Relaxed surfaces of Cs2Zn2HgGeTe6 (C2/c)

Miller indices refer to the conventional cell with roughly a = 12.2 Å, b = 12.2 Å, c = 24.4 Å, beta = 97.2°. A slab's termination, or an adsorbate's site, needn't be the most stable one. Unless it was free, the lattice is the bulk crystal's, which may come from another functional.

A (001) slab (8 Cs, 4 Ge, 4 Hg, 24 Te and 8 Zn atoms), relaxed in r2SCAN:
48
Lattice="8.72 0 0 0.0164 8.72 0 0 0 37.4255" pbc="T T F"
Te 8.631 1.139 8.128
Te 0.104 5.375 8.128
Cs 4.583 1.032 8.797
Cs 4.133 5.481 8.788
Ge 0.007 3.257 9.633
Zn 8.733 7.617 9.729
Te 2.201 3.177 11.091
Te 6.525 3.341 11.08
Te 6.516 7.44 11.098
Te 2.226 7.791 11.104
Hg 6.435 0.986 12.721
Hg 2.286 5.533 12.738
Zn 2.143 1.104 12.759
Zn 6.581 5.406 12.753
Te 0.053 1.035 14.404
Te 4.197 1 14.383
Te 4.535 5.517 14.385
Te 8.661 5.476 14.408
Zn 4.356 3.259 15.636
Ge 8.725 3.254 15.794
Cs 2.221 7.472 16.88
Cs 6.515 7.767 16.901
Te 6.588 3.161 17.288
Te 2.135 3.348 17.29
Te 0.054 7.541 20.135
Te 4.322 7.728 20.138
Cs 4.395 3.122 20.524
Cs 8.689 3.417 20.546
Ge 2.185 7.635 21.631
Zn 6.553 7.63 21.79
Te 2.12 1.134 23.022
Te 6.696 1.169 23.043
Te 2.249 5.413 23.017
Te 6.375 5.372 23.04
Zn 0.03 1.065 24.667
Hg 4.458 1.183 24.704
Hg 8.624 5.356 24.688
Zn 4.329 5.483 24.672
Te 8.683 3.098 26.321
Te 4.394 3.449 26.327
Te 4.384 7.548 26.345
Te 8.708 7.712 26.334
Zn 2.176 3.272 27.697
Ge 2.183 7.632 27.793
Cs 6.31 1.137 28.628
Cs 6.776 5.408 28.638
Te 2.262 1.03 29.297
Te 2.086 5.514 29.298

A (110) slab (16 Cs, 8 Ge, 8 Hg, 48 Te and 16 Zn atoms), relaxed in r2SCAN:
96
Lattice="8.72 0 0 -2.1731 23.987 0 0 0 33.1035" pbc="T T F"
Te 5.235 4.564 8.063
Te 1.111 4.439 8.286
Te 0.98 10.721 8.741
Cs 5.557 10.776 8.699
Te 3.179 16.516 8.853
Hg 7.487 5.826 8.993
Zn 3.203 5.782 9.064
Te -1.078 16.936 9.244
Zn 5.44 15.827 9.755
Cs -1.122 22.198 10.217
Te 7.62 1.448 10.273
Zn 5.406 3.086 10.275
Cs 3.223 22.261 10.445
Te 3.185 1.46 10.452
Ge 1.032 2.928 10.458
Te 3.324 7.837 10.584
Te 7.532 7.849 10.838
Ge 1.068 9.253 10.766
Cs 1.003 14.039 10.802
Hg 3.06 17.687 11.294
Te 5.385 13.596 11.386
Zn -1.096 17.956 11.578
Te 5.456 19.53 11.832
Te 1.009 19.551 11.789
Te 5.596 4.258 12.589
Te 1.034 4.319 12.671
Zn 7.617 5.927 12.754
Hg 3.445 5.988 12.867
Te 1.162 10.472 13.056
Cs 5.239 10.151 13.226
Te -1.013 16.18 13.606
Ge 5.485 14.799 13.668
Te 3.247 16.148 13.775
Zn 1.14 20.678 14.123
Ge 5.459 20.805 14.1
Te -1.119 22.311 14.273
Te 3.344 22.362 14.29
Cs 3.286 1.591 14.534
Cs 7.609 1.611 14.716
Te 7.503 7.393 14.896
Zn 1.039 8.657 15.097
Te 3.3 7.383 15.239
Cs 0.987 13.501 15.562
Te 5.617 13.111 15.661
Hg -0.963 17.595 16.05
Zn 3.329 17.651 15.957
Te 5.422 19.271 16.226
Te 1.275 19.254 16.279
Te 5.288 3.945 16.824
Te 1.141 3.927 16.877
Zn 3.234 5.547 17.147
Hg 7.526 5.603 17.054
Te 0.946 10.088 17.442
Cs 5.576 9.698 17.542
Te 3.263 15.816 17.864
Zn 5.524 14.541 18.007
Te -0.939 15.805 18.208
Cs -1.046 21.587 18.387
Cs 3.277 21.608 18.57
Te 3.219 0.837 18.813
Te 7.682 0.887 18.83
Ge 1.105 2.394 19.003
Zn 5.423 2.521 18.98
Te 3.317 7.05 19.328
Ge 1.079 8.399 19.435
Te 7.576 7.019 19.497
Cs 1.325 13.047 19.877
Te 5.401 12.726 20.048
Hg 3.118 17.21 20.236
Zn -1.054 17.272 20.349
Te 5.529 18.879 20.433
Te 0.967 18.94 20.514
Te 5.554 3.647 21.314
Te 1.108 3.669 21.271
Zn 7.659 5.243 21.526
Te 1.179 9.602 21.717
Hg 3.504 5.511 21.81
Cs 5.56 9.159 22.302
Ge 5.495 13.946 22.338
Te -0.969 15.349 22.266
Te 3.239 15.361 22.519
Ge 5.531 20.271 22.645
Cs 3.34 0.937 22.659
Te 3.378 21.739 22.652
Zn 1.157 20.113 22.829
Te -1.057 21.75 22.831
Cs 7.685 1 22.886
Zn 1.123 7.371 23.348
Te 7.641 6.262 23.86
Zn 3.36 17.416 24.039
Hg -0.923 17.373 24.111
Te 3.385 6.683 24.251
Cs 1.007 12.422 24.405
Te 5.584 12.477 24.363
Te 5.453 18.759 24.818
Te 1.328 18.635 25.041

A (111) slab (16 Cs, 8 Ge, 8 Hg, 48 Te and 16 Zn atoms), relaxed in r2SCAN with the first 49 atoms held:
96
Lattice="8.72 0 0 -2.1895 26.2534 0 0 0 32.8658" pbc="T T F"
Zn 3.228 7.226 12.399
Te 3.217 2.154 12.562
Te -1.051 18.439 12.611
Te 3.226 18.37 12.731
Ge 1.083 3.558 13.093
Zn 5.451 3.696 13.151
Te 5.554 14.895 13.408
Cs 0.933 15.215 13.645
Cs 5.598 11.038 14.063
Te 0.976 11.359 14.3
Zn 1.079 22.557 14.557
Ge 5.448 22.696 14.615
Te 3.304 7.883 14.977
Te 7.582 7.814 15.097
Te 3.314 24.1 15.146
Zn 3.302 19.027 15.309
Te -1.144 24.021 15.324
Hg -0.992 18.981 15.439
Ge 1.079 9.11 15.621
Te 1.025 3.909 15.69
Te 5.615 3.906 15.724
Zn 5.454 15.467 16.125
Te 1.264 20.481 16.09
Te 5.376 20.514 16.066
Zn 7.658 5.444 16.31
Hg 3.374 5.402 16.431
Cs 3.308 0.808 16.453
Te 3.198 16.683 16.48
Cs 7.603 0.701 16.741
Te -1.011 16.546 16.792
Te 5.368 13.044 17.463
Cs 1.248 13.454 17.562
Cs 5.299 9.183 18.081
Te 1.179 9.593 18.179
Te 7.558 6.09 18.85
Cs -1.056 21.935 18.901
Te 3.349 5.954 19.163
Hg 3.173 17.234 19.211
Cs 3.239 21.828 19.189
Zn -1.111 17.193 19.332
Zn 1.092 7.169 19.518
Te 1.171 2.123 19.577
Te 5.283 2.155 19.552
Te 0.932 18.73 19.918
Ge 5.468 13.526 20.022
Te 5.522 18.728 19.952
Hg 7.539 3.655 20.203
Zn 3.245 3.61 20.334
Te 5.501 24.869 20.318
Te 3.151 20.459 8.352
Te -1.222 20.612 8.729
Zn 5.342 19.264 8.891
Cs 0.885 17.427 9.261
Te 5.339 16.695 9.61
Cs 4.558 12.817 9.822
Te 7.684 10.796 10.536
Te 0.618 13.026 10.492
Te 3.369 9.398 10.98
Hg 3.102 20.734 11.064
Zn -1.126 20.791 11.288
Te 5.227 5.725 11.518
Cs -1.126 25.432 11.494
Cs 3.216 25.379 11.485
Te 1.226 5.671 11.558
Zn 1.329 10.666 11.76
Te 0.944 22.299 11.976
Te 5.47 22.271 12.043
Ge 5.451 17.143 12.143
Te 7.669 2.147 12.547
Hg 7.548 6.651 12.529
Te -0.992 14.798 20.513
Te 1.155 24.75 20.514
Te 3.217 14.747 20.715
Ge -1.021 26.171 20.982
Zn 5.499 0.063 21.064
Te 5.527 11.416 21.409
Cs 1.021 11.445 21.682
Cs 5.648 7.547 22.033
Te 0.971 7.793 22.155
Zn 1.117 18.999 22.498
Ge 5.497 19.265 22.537
Te 3.252 4.576 22.837
Hg -1.002 16.061 22.948
Zn 3.342 16.109 22.868
Te 7.526 4.326 23.028
Te 3.263 20.587 23.025
Te -1.008 20.538 23.189
Zn 7.707 1.883 23.531
Hg 3.527 2.053 23.627
Te 1.124 0.396 23.659
Te 5.649 0.323 23.793
Ge 1.002 5.762 23.868
Cs 5.518 23.428 23.868
Te 5.399 17.086 24.101
Cs 1.153 23.517 24.105
Te 1.29 16.923 24.174

A (20-1) slab (16 Cs, 8 Ge, 8 Hg, 48 Te and 16 Zn atoms), relaxed in r2SCAN with the first 38 atoms held:
96
Lattice="12.3204 0 0 -6.1602 24.0892 0 0 0 29.8713" pbc="T T F"
Te -0.864 14.345 12.433
Te 9.897 2.312 12.501
Cs 3.717 2.726 12.492
Zn 5.389 9.892 13.027
Ge -2.299 22.085 13.01
Hg 2.31 6.985 13.265
Zn 0.734 19.06 13.406
Zn 6.981 19.06 13.406
Hg 8.47 7.046 13.546
Zn -0.771 4.14 13.784
Ge -2.299 16.036 13.801
Cs -2.443 11.306 14.319
Te 3.737 11.72 14.31
Te -0.864 23.775 14.378
Cs 5.26 23.394 14.486
Te 2.251 20.865 14.555
Te 0.689 8.856 14.737
Te -3.925 20.908 14.697
Te 6.855 8.871 14.899
Te 5.465 17.602 14.972
Te -0.689 17.617 15.134
Te 3.925 5.565 15.174
Te 10.069 5.608 15.317
Cs 7.06 3.079 15.385
Te 0.864 2.698 15.493
Te -3.737 14.754 15.561
Cs 2.443 15.168 15.552
Ge 2.299 10.438 16.071
Zn 0.771 22.333 16.087
Hg 3.85 19.427 16.325
Zn -0.734 7.413 16.466
Zn 5.339 7.413 16.466
Hg -2.31 19.488 16.607
Zn 6.932 16.582 16.844
Ge 2.299 4.388 16.861
Te 8.583 0.072 17.371
Te 0.864 12.128 17.439
Cs -3.717 23.747 17.38
Te -3.948 20.003 8.061
Cs -1.399 22.926 8.323
Te -0.561 16.896 8.465
Te 7.193 8.251 8.615
Te -2.018 11.092 8.703
Te 9.697 4.742 8.972
Cs -3.446 14.431 9.198
Te 6.597 1.921 9.783
Hg -2.235 18.661 9.786
Ge 8.607 9.815 10.049
Zn -4.685 21.189 10.099
Zn 6.081 7.172 10.617
Ge 8.347 3.499 10.74
Zn -1.43 6.14 10.729
Zn 0.051 16.141 10.737
Cs 1.008 10.734 11.058
Te -3.808 23.35 11.329
Te 3.947 8.385 11.46
Hg 3.85 18.797 11.51
Cs 2.121 23.183 11.501
Te 7.136 11.396 11.597
Te -0.73 20.466 11.617
Te -2.138 8.44 11.736
Te 5.625 20.739 11.709
Te 0.692 5.164 11.865
Te -3.837 17.283 12.036
Te 6.787 5.186 12.132
Te 2.071 16.975 12.202
Cs 5.719 14.626 12.705
Cs 6.601 11.848 17.167
Te -2.071 9.498 17.669
Te 5.533 21.287 17.739
Te 3.837 9.19 17.836
Te -0.692 21.31 18.006
Te 2.138 18.033 18.136
Te 6.695 5.735 18.162
Te 0.73 6.007 18.254
Te 5.185 15.077 18.274
Cs 10.199 3.29 18.37
Hg 8.471 7.676 18.361
Te -3.947 18.088 18.411
Te 3.808 3.123 18.543
Cs -1.008 15.739 18.813
Zn -0.051 10.332 19.134
Zn 1.43 20.333 19.143
Ge 3.973 22.974 19.131
Zn 6.239 19.301 19.255
Zn 4.685 5.284 19.772
Ge 3.714 16.658 19.822
Te 11.883 0.463 20.088
Hg 2.235 7.813 20.085
Cs 3.446 12.042 20.674
Te 2.623 21.731 20.899
Te 2.018 15.381 21.168
Te 5.127 18.222 21.257
Te 0.561 9.577 21.406
Cs 1.399 3.547 21.548
Te 3.948 6.47 21.81
